Relaxed crystal structures

LaPO4 (P21/c), relaxed in HSE06:
{"group": "P2_1/c", "cell": {"a": 6.497, "b": 7.103, "c": 8.275, "beta": 126.02}, "sites": [["La", "4e", 0.1861, 0.1589, 0.2848], ["P", "4e", 0.3061, 0.6621, 0.1955], ["O", "4e", 0.1164, 0.6716, 0.6191], ["O", "4e", 0.1926, 0.507, 0.2503], ["O", "4e", 0.3316, 0.6041, 0.029], ["O", "4e", 0.4222, 0.2135, 0.1297]]}

La2OS2 (P21/c), relaxed in HSE06:
{"group": "P2_1/c", "cell": {"a": 8.692, "b": 7.319, "c": 7.178, "beta": 98.05}, "sites": [["La", "4e", 0.0823, 0.1317, 0.3104], ["La", "4e", 0.3603, 0.5555, 0.2472], ["O", "4e", 0.1171, 0.0874, 0.6494], ["S", "4e", 0.1719, 0.651, 0.5551], ["S", "4e", 0.4217, 0.227, 0.4732]]}

LaSb3Se6 (P21/m), relaxed in HSE06:
{"group": "P2_1/m", "cell": {"a": 12.226, "b": 4.046, "c": 12.553, "beta": 104.13}, "sites": [["La", "2e", 0.1867, 0.25, 0.0302], ["Sb", "2e", 0.3376, 0.25, 0.4286], ["Sb", "2e", 0.6013, 0.25, 0.1509], ["Sb", "2e", 0.958, 0.25, 0.7092], ["Se", "2e", 0.1249, 0.25, 0.4436], ["Se", "2e", 0.252, 0.25, 0.7971], ["Se", "2e", 0.6101, 0.25, 0.429], ["Se", "2e", 0.6153, 0.25, 0.9489], ["Se", "2e", 0.7744, 0.25, 0.7753], ["Se", "2e", 0.9675, 0.25, 0.1129]]}

LaSb3Se6 (P21/m), relaxed in HSE06:
{"group": "P2_1/m", "cell": {"a": 12.068, "b": 4.055, "c": 11.575, "beta": 91.68}, "sites": [["La", "2e", 0.6654, 0.75, 0.5035], ["Sb", "2e", 0.5582, 0.25, 0.1788], ["Se", "2e", 0.6353, 0.75, 0.0502], ["Se", "2e", 0.7285, 0.25, 0.3207], ["Se", "2e", 0.4558, 0.75, 0.361], ["Sb", "2e", 0.0229, 0.25, 0.3107], ["Sb", "2e", 0.1513, 0.75, 0.0385], ["Se", "2e", 0.1186, 0.75, 0.4406], ["Se", "2e", 0.2082, 0.25, 0.1943], ["Se", "2e", 0.9532, 0.75, 0.126]]}

LaSb3Se6 (P21/m), relaxed in HSEsol:
{"group": "P2_1/m", "cell": {"a": 11.981, "b": 4.012, "c": 12.106, "beta": 103.29}, "sites": [["La", "2e", 0.1867, 0.25, 0.0306], ["Sb", "2e", 0.3369, 0.25, 0.4291], ["Sb", "2e", 0.5961, 0.25, 0.1542], ["Sb", "2e", 0.9646, 0.25, 0.6986], ["Se", "2e", 0.1232, 0.25, 0.4563], ["Se", "2e", 0.2549, 0.25, 0.7938], ["Se", "2e", 0.6065, 0.25, 0.4242], ["Se", "2e", 0.6144, 0.25, 0.9453], ["Se", "2e", 0.7781, 0.25, 0.7698], ["Se", "2e", 0.9656, 0.25, 0.1179]]}

LaSb3S6 (P21/m), relaxed in HSE06:
{"group": "P2_1/m", "cell": {"a": 11.667, "b": 3.897, "c": 12.004, "beta": 101.85}, "sites": [["La", "2e", 0.1854, 0.25, 0.027], ["Sb", "2e", 0.3352, 0.25, 0.4198], ["Sb", "2e", 0.594, 0.25, 0.1555], ["Sb", "2e", 0.9643, 0.25, 0.7101], ["S", "2e", 0.1243, 0.25, 0.4351], ["S", "2e", 0.2645, 0.25, 0.797], ["S", "2e", 0.6211, 0.25, 0.4437], ["S", "2e", 0.6185, 0.25, 0.9585], ["S", "2e", 0.7843, 0.25, 0.7821], ["S", "2e", 0.9638, 0.25, 0.1148]]}
